Relaxed surfaces of Tl3VSe4 (I-43m)

Miller indices refer to the conventional cell with roughly a = 7.8 Å. A slab's termination, or an adsorbate's site, needn't be the most stable one. Unless it was free, the lattice is the bulk crystal's, which may come from another functional.

A (110) slab (12 Se, 9 Tl and 3 V atoms), relaxed in r2SCAN:
24
Lattice="6.7766 0 0 -2.2589 6.389 0 0 0 31.1591" pbc="T T F"
Tl 4.142 1.172 7.765
Se 1.376 2.161 8.198
Se 4.497 3.159 9.959
V 2.213 3.258 10.003
Se 1.558 5.44 10.115
Tl -2.003 6.366 10.099
Se 1.508 2.181 11.9
Tl 4.556 1.633 12.756
Tl 0.076 4.833 12.867
Se 3.805 5.354 13.718
V 0.034 0.052 15.58
Se 2.32 0.059 15.58
Se -0.729 2.2 15.58
Tl 2.324 3.231 15.58
Se 3.805 5.354 17.441
Tl 0.076 4.833 18.292
Tl 4.556 1.633 18.403
Se 1.508 2.181 19.259
Se 1.558 5.44 21.044
Tl -2.003 6.366 21.06
Se 4.497 3.159 21.2
V 2.213 3.258 21.156
Se 1.376 2.161 22.961
Tl 4.142 1.172 23.394

A (110) slab (12 Se, 9 Tl and 3 V atoms), relaxed in r2SCAN with the first 11 atoms held:
24
Lattice="6.7766 0 0 -2.2589 6.389 0 0 0 30.2558" pbc="T T F"
Se 1.498 2.119 11.91
Tl 4.518 1.597 12.813
Tl 0 4.792 12.813
Se 3.757 5.313 13.716
V 0 0 15.58
Se 2.282 0 15.58
Se -0.761 2.151 15.58
Tl 2.259 3.195 15.58
Se 3.757 5.313 17.443
Tl 4.518 1.597 18.346
Tl 0 4.792 18.346
Tl 4.118 0.924 7.634
Tl -0.501 4.19 7.634
Se 1.218 1.723 8.138
Se 4.416 2.949 9.801
Se 1.308 5.147 9.801
V 2.1 2.969 9.887
Tl 4.412 6.239 10.5
Se 1.564 2.212 19.119
Se 4.713 3.408 20.826
Se 1.642 5.58 20.826
V 2.435 3.444 20.892
Tl 0.268 0.379 21.287
Se 1.789 2.53 22.81

A (100) slab (12 Se, 9 Tl and 3 V atoms), relaxed in r2SCAN:
24
Lattice="7.8249 0 0 0 7.8249 0 0 0 25.0199" pbc="T T F"
Se 6.499 1.326 7.331
Se 1.326 6.499 7.331
V 0 0 8.589
Tl 3.912 0 8.573
Tl 0 3.912 8.573
Tl 3.912 3.912 8.844
Se 1.354 1.354 9.893
Se 6.471 6.471 9.893
Se 5.238 2.587 11.211
Se 2.587 5.238 11.211
Tl 0 0 12.51
Tl 3.912 0 12.51
Tl 0 3.912 12.51
V 3.912 3.912 12.51
Se 2.587 2.587 13.809
Se 5.238 5.238 13.809
Se 6.471 1.354 15.127
Se 1.354 6.471 15.127
Tl 3.912 3.912 16.176
V 0 0 16.431
Tl 3.912 0 16.447
Tl 0 3.912 16.447
Se 1.326 1.326 17.689
Se 6.499 6.499 17.689

A (411) slab (24 Se, 18 Tl and 6 V atoms), relaxed in r2SCAN with the first 18 atoms held:
48
Lattice="11.0661 0 0 -5.533 11.7373 0 0 0 26.8871" pbc="T T F"
Tl -2.767 10.433 11.289
Tl 2.767 10.433 11.289
V 0 1.304 12.211
Tl 5.533 1.304 12.211
Se 0 9.142 12.23
Se 3.67 6.96 12.813
Se 7.396 6.96 12.813
Se 5.533 10.846 12.832
Tl 2.767 3.912 13.133
Tl 8.3 3.912 13.133
Se 0 2.622 14.074
Tl 0 6.521 14.055
V 5.533 6.521 14.055
Se 3.67 0.439 14.657
Se 7.396 0.439 14.657
Se 5.533 4.325 14.676
Tl -2.767 9.129 14.977
Tl 2.767 9.129 14.977
Se 3.913 3.191 7.268
Se 7.632 3.382 7.509
Tl 3.151 0.435 7.933
V 5.738 2.786 8.57
Tl -0.427 2.921 8.779
Se -1.761 8.449 9.065
Se 5.764 0.579 9.199
Se 1.989 8.204 9.215
Tl 2.73 5.091 9.437
Tl 8.154 5.61 9.502
V 0.04 7.873 10.31
Se 5.535 4.088 10.474
Tl 5.434 7.611 10.535
Se 1.805 1.736 10.893
Se -0.118 5.629 10.87
Se 9.15 1.718 11.048
Tl 10.659 0.191 15.703
Se 5.514 7.857 15.9
V -0.007 11.703 15.919
Se 1.931 5.349 16.315
Se 0.014 9.477 16.443
Se -1.815 5.77 16.576
Tl 8.06 2.813 16.808
Tl 2.606 2.359 16.857
Tl 4.822 5.362 17.473
Se 5.456 1.279 17.738
V 0.079 5.063 17.692
Se -0.164 2.862 18.19
Tl -1.769 7.976 18.629
Se 0.354 6.259 19.557

A (221) slab (32 Se, 24 Tl and 8 V atoms), relaxed in r2SCAN with the first 27 atoms held:
64
Lattice="11.0661 0 0 5.533 16.5991 0 0 0 27.6149" pbc="T T F"
Se 5.533 0.621 12.098
Se 3.67 6.135 12.071
Se 7.396 6.135 12.071
V 5.533 7.377 12.51
Tl 11.066 7.377 12.51
Se 11.066 12.929 12.497
Tl 8.3 15.677 12.51
Tl 13.833 15.677 12.51
Se 11.066 4.31 13.402
Se 9.203 9.824 13.375
Se 12.929 9.824 13.375
Se 11.066 0.019 13.801
Tl 2.767 2.767 13.814
Tl 8.3 2.767 13.814
Tl 5.533 11.066 13.814
V 11.066 11.066 13.814
Se 5.533 7.998 14.706
Se 7.396 13.513 14.679
Se 14.736 13.513 14.679
Se 5.533 3.708 15.105
Tl 2.767 6.455 15.118
Tl 8.3 6.455 15.118
V 5.533 14.755 15.118
Tl 11.066 14.755 15.118
Se 3.67 0.602 15.983
Se 7.396 0.602 15.983
Se 11.066 11.687 16.01
Se 5.455 14.842 7.28
Tl 8.29 1.299 7.941
Tl 5.298 9.514 7.998
Se 7.279 11.699 8.146
Se 14.582 11.797 8.216
V 5.434 13.018 8.538
Se 5.463 1.957 8.651
Tl 11.04 13.143 8.982
Tl 2.688 5.048 9.211
Se 12.898 15.441 9.434
Se 9.148 15.382 9.479
Tl 5.842 16.564 9.738
V 5.464 0.054 9.881
Se 10.947 5.654 9.916
Tl 8.295 8.427 10.405
Se 1.894 2.622 10.715
Se 9.261 2.37 10.782
Se 5.483 13.688 10.767
Tl 8.024 12.145 11.073
V 11.026 3.752 11.176
Se 5.554 9.295 11.233
Tl 14.023 12.01 11.246
Tl 5.634 3.569 11.286
Tl 11.188 1.793 16.316
Se 11.08 7.509 16.433
Tl 8.788 9.788 16.363
Tl 13.394 9.871 16.351
V 5.522 1.871 16.451
Se 1.881 4.32 17.139
Se 9.259 4.333 17.215
Se 5.513 15.445 17.29
Tl 8.274 14.559 17.428
V 11.096 5.572 17.725
Se 5.531 2.504 18.611
Tl 8.291 1.618 18.681
Tl 2.731 4.528 19.888
Se 11.231 5.994 19.911
